Relaxed surfaces of CsPrMnTe3 (Cmcm)

Miller indices refer to the conventional cell with roughly a = 4.6 Å, b = 17.4 Å, c = 12.2 Å. A slab's termination, or an adsorbate's site, needn't be the most stable one. Unless it was free, the lattice is the bulk crystal's, which may come from another functional.

A (130) slab (8 Cs, 8 Mn, 8 Pr and 24 Te atoms), relaxed in r2SCAN+rVV10:
48
Lattice="10.751 0 0 0 12.0841 0 0 0 29.5918" pbc="T T F"
Mn 3.816 9.063 8.672
Cs 10.305 9.063 8.703
Te 2.674 6.739 8.958
Te 6.503 9.063 9.046
Te 2.674 11.387 8.958
Te 8.686 0.68 9.926
Te 8.686 5.362 9.926
Pr 5.574 6.066 9.86
Pr 5.574 12.06 9.86
Cs 1.12 3.021 9.989
Te 5.003 3.021 10.021
Mn 7.639 3.021 10.794
Mn 6.672 9.063 11.82
Cs 2.373 9.063 12.278
Te 9.366 9.063 12.457
Te 5.523 6.811 12.828
Te 5.523 11.315 12.828
Pr 8.667 0.02 13.051
Pr 8.667 6.022 13.051
Te 0.972 0.75 13.416
Te 0.972 5.292 13.416
Te 7.896 3.021 13.632
Cs 4.078 3.021 13.68
Mn 10.592 3.021 14.342
Mn 9.58 9.063 15.25
Cs 5.343 9.063 15.912
Te 1.525 9.063 15.959
Te 8.449 6.792 16.175
Te 8.449 11.334 16.175
Pr 0.754 6.062 16.541
Pr 0.754 12.064 16.541
Te 3.898 0.769 16.763
Te 3.898 5.273 16.763
Te 0.055 3.021 17.135
Cs 7.048 3.021 17.314
Mn 2.749 3.021 17.772
Mn 1.782 9.063 18.798
Te 4.418 9.063 19.57
Cs 8.301 9.063 19.603
Pr 3.847 0.024 19.732
Pr 3.847 6.018 19.732
Te 0.735 6.722 19.665
Te 0.735 11.404 19.665
Te 2.918 3.021 20.546
Te 6.747 0.697 20.634
Te 6.747 5.345 20.634
Mn 5.605 3.021 20.92
Cs 9.867 3.021 20.889

A (011) slab (12 Cs, 12 Mn, 12 Pr and 36 Te atoms), relaxed in r2SCAN+rVV10:
72
Lattice="9.0895 0 0 -4.5453 20.5544 0 0 0 31.8269" pbc="T T F"
Mn 0 9.177 8.479
Mn 4.544 9.177 8.479
Te 2.272 7.813 8.834
Te 6.817 7.813 8.834
Te 0 11.681 9.273
Te 4.545 11.681 9.273
Te 2.272 2.238 10.372
Te 6.817 2.238 10.372
Cs 0 5.402 10.987
Cs 4.545 5.402 10.987
Pr 2.272 10.269 11.016
Pr 6.817 10.269 11.016
Pr 0 0.051 11.074
Pr 4.545 0.051 11.074
Cs 0 15.499 11.293
Cs 4.545 15.499 11.293
Te -2.273 18.511 11.329
Te 2.272 18.511 11.329
Te 0 8.989 12.89
Te 4.545 8.989 12.89
Te -2.272 12.845 12.901
Te 2.273 12.845 12.901
Mn 2.276 2.366 13.055
Mn 6.821 2.366 13.055
Mn 0 11.522 13.843
Mn 4.545 11.522 13.843
Te 0 1.019 14.016
Te 4.544 1.019 14.016
Te 2.272 4.865 14.093
Te 6.817 4.865 14.093
Te 0 15.985 15.279
Te 4.544 15.985 15.279
Cs -2.273 19.07 15.771
Cs 2.271 19.07 15.771
Pr 0 3.552 15.913
Pr 4.545 3.552 15.913
Pr -2.273 13.829 15.913
Pr 2.272 13.829 15.913
Cs 2.273 8.589 16.055
Cs 6.818 8.589 16.055
Te 0 11.674 16.547
Te 4.544 11.674 16.547
Te 2.272 2.239 17.734
Te 6.817 2.239 17.734
Te 0 6.085 17.811
Te 4.545 6.085 17.811
Mn -0.001 16.137 17.984
Mn 4.544 16.137 17.984
Mn 2.269 4.739 18.772
Mn 6.814 4.739 18.772
Te -2.273 14.814 18.926
Te 2.272 14.814 18.926
Te 0 18.67 18.937
Te 4.544 18.67 18.937
Te 2.272 9.148 20.498
Te 6.817 9.148 20.498
Cs -0.001 12.16 20.534
Cs 4.544 12.16 20.534
Cs 0 1.702 20.84
Cs 4.545 1.702 20.84
Pr 0 7.054 20.753
Pr 4.544 7.054 20.753
Pr -2.273 17.39 20.811
Pr 2.272 17.39 20.811
Te 2.272 4.867 21.455
Te 6.817 4.867 21.455
Te 0 15.978 22.554
Te 4.544 15.978 22.554
Te -2.273 19.846 22.993
Te 2.272 19.846 22.993
Mn 0 18.482 23.348
Mn 4.545 18.482 23.348

A (010) slab (8 Cs, 8 Mn, 8 Pr and 24 Te atoms), relaxed in r2SCAN+rVV10:
48
Lattice="9.0895 0 0 0 12.0841 0 0 0 33.2742" pbc="T T F"
Cs 0 3.021 8.528
Cs 4.545 3.021 8.528
Te 2.272 0.764 10.382
Te 6.817 0.764 10.382
Te 2.272 5.278 10.382
Te 6.817 5.278 10.382
Te 0 9.063 11.432
Te 4.545 9.063 11.432
Mn 2.272 3.021 11.887
Mn 6.817 3.021 11.887
Pr 0 6.093 12.498
Pr 4.545 6.093 12.498
Pr 0 12.033 12.498
Pr 4.545 12.033 12.498
Mn 2.273 9.063 13.059
Mn 6.817 9.063 13.059
Te 0 3.021 13.465
Te 4.545 3.021 13.465
Te 2.272 6.804 14.594
Te 6.817 6.804 14.594
Te 2.272 11.322 14.594
Te 6.817 11.322 14.594
Cs 2.273 3.021 16.515
Cs 6.818 3.021 16.515
Cs 0.001 9.063 16.76
Cs 4.546 9.063 16.76
Te 0.002 0.762 18.68
Te 4.546 0.762 18.68
Te 0.002 5.28 18.68
Te 4.546 5.28 18.68
Te 2.274 9.063 19.81
Te 6.819 9.063 19.81
Mn 0.001 3.021 20.215
Mn 4.546 3.021 20.215
Pr 2.274 0.051 20.776
Pr 6.819 0.051 20.776
Pr 2.274 5.991 20.776
Pr 6.819 5.991 20.776
Mn 0.002 9.063 21.388
Mn 4.546 9.063 21.388
Te 2.274 3.021 21.842
Te 6.818 3.021 21.842
Te 0.001 6.806 22.893
Te 4.546 6.806 22.893
Te 0.001 11.32 22.893
Te 4.546 11.32 22.893
Cs 2.274 9.063 24.746
Cs 6.819 9.063 24.746

A (132) slab (8 Cs, 8 Mn, 8 Pr and 24 Te atoms), relaxed in r2SCAN+rVV10:
48
Lattice="10.751 0 0 4.9876 13.9796 0 0 0 30.1125" pbc="T T F"
Te 11.018 2.124 8.159
Te 7.157 3.929 9.478
Cs 3.321 4.246 9.457
Mn 9.781 3.668 9.953
Te 4.832 7.833 10.257
Pr 0.457 0.318 10.489
Te 10.856 6.164 10.453
Pr 7.724 6.647 10.632
Cs 12.411 9.774 11.079
Mn 6.038 9.925 11.147
Te 3.351 0.553 11.327
Te 8.685 9.801 11.467
Te 10.128 2.283 12.541
Te 4.798 11.851 12.471
Cs 6.315 2.392 12.749
Mn 2.06 1.977 13.256
Pr 10.82 5.24 13.47
Pr 7.92 12.17 13.485
Te 3.129 4.42 13.57
Te 7.686 6.014 13.653
Mn 8.789 8.482 13.901
Cs 4.513 8.178 14.327
Te 10.982 12.636 14.291
Te 11.484 8.197 14.515
Te 2.148 0.482 15.597
Cs 9.12 0.501 15.786
Te 7.638 10.023 15.822
Mn 4.843 0.197 16.211
Te 5.947 2.665 16.46
Te 10.503 4.259 16.542
Pr 2.813 3.438 16.643
Pr 10.7 10.489 16.628
Mn 11.573 6.701 16.856
Cs 7.318 6.287 17.364
Te 3.505 6.396 17.572
Te 13.823 10.807 17.642
Te 9.935 12.857 18.646
Te 10.282 8.126 18.786
Mn 12.582 12.733 18.966
Cs 6.209 12.884 19.033
Pr 5.908 2.032 19.48
Pr 13.176 8.361 19.623
Te 2.777 2.514 19.659
Te 8.801 0.846 19.856
Mn 3.852 5.01 20.159
Te 6.476 4.75 20.634
Cs 10.312 4.432 20.656
Te 2.615 6.555 21.954

A (152) slab (12 Cs, 12 Mn, 12 Pr and 36 Te atoms), relaxed in r2SCAN+rVV10:
72
Lattice="14.0788 0 0 -6.7432 13.2225 0 0 0 33.6252" pbc="T T F"
Te 11.052 0.615 8.178
Cs 8.223 3.091 8.629
Te 11.141 4.917 10.025
Mn 11.974 2.3 10.061
Te 0.555 2.27 10.21
Pr 3.275 12.432 10.578
Te 0.325 13.123 10.613
Pr 0.079 5.172 10.92
Te 3.114 6.043 11.085
Te -0.733 8.463 11.136
Cs 4.07 2.247 11.239
Mn 1.907 8.294 11.484
Te 7.292 3.959 12.45
Cs 6.242 7.881 12.506
Te 10.864 1.32 12.592
Mn 8.076 1.391 12.66
Te 3.096 10.228 12.859
Pr 10.391 4.451 13.049
Pr -0.129 10.98 13.021
Te -3.136 11.94 13.113
Mn -1.457 7.492 13.606
Te 9.839 7.525 13.612
Cs 0.494 1.023 13.745
Te -0.618 4.917 13.92
Te 7.276 0.225 15.027
Te 3.652 2.847 14.985
Mn 4.494 0.273 15.123
Cs 2.574 6.841 15.074
Pr 6.759 3.334 15.574
Te -0.566 9.149 15.572
Pr -3.684 9.959 15.561
Te 7.306 10.783 15.559
Mn 9.005 6.431 16.038
Te 6.203 6.425 16.078
Cs 4.194 12.997 16.057
Te 9.847 3.859 16.161
Te -0.029 1.738 17.465
Te -3.128 12.395 17.547
Cs -1.119 5.823 17.569
Mn -5.929 12.389 17.587
Pr 3.059 2.263 18.051
Te 9.848 8.036 18.066
Pr 6.76 8.86 18.064
Te 3.641 9.67 18.053
Mn 5.325 5.324 18.502
Te 6.166 2.75 18.64
Te 2.543 5.372 18.598
Cs 0.501 11.979 18.551
Te 10.437 0.68 19.706
Cs 9.325 4.574 19.881
Mn 4.533 11.328 20.019
Te 7.315 11.295 20.013
Te 6.212 6.879 20.512
Pr -0.572 1.146 20.577
Pr 3.205 7.84 20.605
Te -0.02 8.591 20.766
Mn 1.743 4.206 20.965
Te -1.045 4.277 21.034
Cs -3.166 10.939 21.119
Te 2.527 1.638 21.175
Mn 1.168 10.526 22.141
Cs 5.748 3.35 22.386
Te 3.809 10.357 22.49
Te -0.039 12.776 22.54
Pr 9.739 0.425 22.705
Te 2.75 5.697 23.012
Pr -0.2 6.387 23.047
Te 9.264 3.327 23.415
Te 12.756 0.68 23.601
Mn 11.924 3.297 23.565
Cs 1.596 2.506 24.996
Te -1.233 4.982 25.447

A (110) slab (8 Cs, 8 Mn, 8 Pr and 24 Te atoms), relaxed in r2SCAN+rVV10:
48
Lattice="8.6185 0 0 0 12.0841 0 0 0 33.5638" pbc="T T F"
Te 7.243 6.68 8.428
Te 7.243 11.446 8.428
Mn 8.299 9.063 8.556
Cs 5.506 3.021 8.845
Te 1.993 9.063 10.044
Te 0.311 3.021 10.393
Pr 0.877 6.083 10.424
Pr 0.877 12.043 10.424
Cs 5.548 9.063 11.173
Te 3.749 0.714 11.719
Te 3.749 5.329 11.719
Mn 2.4 3.021 12.148
Mn 1.09 9.063 12.665
Te 8.261 6.807 13.132
Te 8.261 11.319 13.132
Cs 6.493 3.021 13.394
Te 3.325 9.063 14.327
Pr 2.446 0.017 14.576
Pr 2.446 6.025 14.576
Te 1.498 3.021 14.814
Cs 6.816 9.063 15.826
Te 5.042 0.741 16.242
Te 5.042 5.301 16.242
Mn 3.632 3.021 16.614
Mn 2.36 9.063 16.949
Te 0.95 6.783 17.322
Te 0.95 11.343 17.322
Cs 7.794 3.021 17.738
Te 4.494 9.063 18.75
Pr 3.546 6.06 18.988
Pr 3.546 12.067 18.988
Te 2.667 3.021 19.237
Cs 8.118 9.063 20.17
Te 6.349 0.765 20.432
Te 6.349 5.277 20.432
Mn 4.902 3.021 20.899
Mn 3.592 9.063 21.415
Te 2.243 6.756 21.845
Te 2.243 11.371 21.845
Cs 0.444 3.021 22.391
Pr 5.115 0.041 23.139
Pr 5.115 6.001 23.139
Te 5.681 9.063 23.171
Te 4 3.021 23.52
Cs 0.486 9.063 24.719
Mn 6.311 3.021 25.008
Te 7.368 0.638 25.136
Te 7.368 5.404 25.136

A (133) slab (16 Cs, 16 Mn, 16 Pr and 48 Te atoms), relaxed in r2SCAN+rVV10 with the first 46 atoms held:
96
Lattice="10.751 0 0 4.2119 32.0738 0 0 0 30.0241" pbc="T T F"
Te 4.787 7.693 12.542
Te 6.892 23.73 12.542
Te 1.905 13.437 12.89
Te 4.011 29.474 12.89
Mn 5.913 10.017 13.345
Mn 8.019 26.054 13.345
Te 10.006 1.875 13.486
Te 12.112 17.912 13.486
Cs 6.199 1.754 13.624
Cs 8.305 17.791 13.624
Pr 4.988 13.726 13.688
Pr 7.094 29.763 13.688
Cs 1.67 9.662 13.752
Cs 3.776 25.699 13.752
Te 8.614 9.541 13.89
Te 10.72 25.578 13.89
Mn 1.957 1.399 14.031
Mn 4.062 17.436 14.031
Te 8.07 14.016 14.486
Te 10.176 30.053 14.486
Te 3.083 3.723 14.834
Te 5.189 19.76 14.834
Pr 10.751 4.553 15.012
Pr 12.857 20.59 15.012
Te 7.668 5.382 15.19
Te 9.774 21.419 15.19
Te 4.787 11.127 15.539
Te 6.892 27.164 15.539
Mn 8.794 7.706 15.993
Mn 10.9 23.743 15.993
Te 4.243 15.601 16.134
Te 6.349 31.638 16.134
Pr 7.869 11.416 16.336
Cs 11.187 15.481 16.272
Pr 9.975 27.453 16.336
Cs 13.293 31.518 16.272
Cs 4.552 7.351 16.4
Cs 6.658 23.388 16.4
Te 11.496 7.231 16.538
Te 13.601 23.268 16.538
Mn 6.944 15.126 16.68
Mn 9.05 31.163 16.68
Te 10.952 11.705 17.134
Te 13.058 27.742 17.134
Te 5.964 1.413 17.482
Te 8.07 17.45 17.482
Te 6.341 22.523 8.055
Cs 13.287 22.564 8.38
Mn 8.704 22.105 9.076
Te 10.868 2.384 9.191
Te 13.022 18.395 9.23
Te 10.051 24.396 9.52
Te 4.003 26.191 9.634
Pr 6.904 25.006 9.767
Te 7.066 4.1 10.832
Cs 3.237 4.37 10.825
Te 9.297 20.135 10.758
Cs 5.418 20.112 10.924
Cs 11.597 27.857 10.962
Mn 5.201 27.995 11.038
Pr 0.254 0.205 11.169
Mn 9.69 3.711 11.203
Pr 2.318 16.055 11.234
Te 7.866 27.845 11.211
Mn 11.962 19.69 11.274
Te 3.191 0.323 11.868
Te 5.29 16.301 11.855
Te 10.827 6.026 12.202
Te 13.081 22.048 12.169
Pr 10.014 22.793 12.33
Pr 7.714 6.601 12.395
Pr 5.143 18.542 17.629
Pr 2.843 2.349 17.694
Te 12.78 19.117 17.823
Te 10.527 3.095 17.855
Te 7.567 8.841 18.169
Te 9.665 24.82 18.156
Mn 0.895 5.452 18.75
Pr 10.539 9.087 18.79
Mn 3.167 21.432 18.821
Te 9.202 29.371 18.813
Pr 12.603 24.938 18.855
Mn 11.867 29.221 18.986
Cs 7.439 5.031 19.1
Cs 5.472 29.36 19.062
Cs 9.62 20.773 19.2
Te 5.791 21.042 19.192
Te 3.56 5.008 19.266
Pr 5.953 0.136 20.257
Te 13.066 31.025 20.39
Te 2.806 0.747 20.504
Te 10.586 6.748 20.794
Te 12.74 22.759 20.833
Mn 4.152 3.038 20.948
Cs 10.321 2.579 21.644
Te 6.516 2.62 21.969

A (112) slab (8 Cs, 8 Mn, 8 Pr and 24 Te atoms), relaxed in r2SCAN+rVV10:
48
Lattice="8.6185 0 0 2.3968 14.9299 0 0 0 30.9839" pbc="T T F"
Te 9.545 7.333 8.163
Te 1.284 2.688 8.275
Cs 4.602 7.788 9.026
Te 7.103 10.843 9.336
Pr 9.058 5.058 10.063
Mn 0.331 1.331 10.211
Mn 8.539 8.714 10.187
Pr 9.524 12.208 10.439
Cs 4.111 1.55 10.884
Te 3.571 13.855 10.923
Te 2.117 9.764 11.758
Te 7.207 6.989 11.892
Te 2.819 5.256 12.02
Te 7.683 2.732 12.141
Cs 5.664 10.44 12.876
Te 8.264 13.38 12.947
Mn 1.277 3.642 13.57
Pr 8.577 0.07 13.679
Pr 9.753 7.451 13.712
Mn 9.772 11.288 13.908
Te 2.647 1.533 14.569
Cs 5.409 4.382 14.572
Te 3.293 12.377 15.262
Te 3.832 7.839 15.446
Te 8.381 9.665 15.538
Te 8.92 5.127 15.722
Te 7.17 1.041 16.415
Cs 6.805 13.122 16.412
Mn 2.442 6.217 17.076
Pr 1.24 2.504 17.305
Pr 2.461 10.053 17.272
Mn 2.318 13.862 17.413
Te 3.95 4.124 18.037
Cs 6.549 7.064 18.108
Te 4.531 14.773 18.843
Te 9.394 12.248 18.964
Te 5.007 10.516 19.092
Te 1.478 7.741 19.226
Cs 5.706 1.024 20.1
Te 8.643 3.65 20.06
Pr 2.69 5.296 20.545
Mn 0.867 1.243 20.773
Mn 3.675 8.79 20.797
Pr 3.156 12.446 20.921
Te 5.111 6.662 21.648
Cs 7.611 9.716 21.958
Te 10.93 14.816 22.709
Te 2.668 10.172 22.821
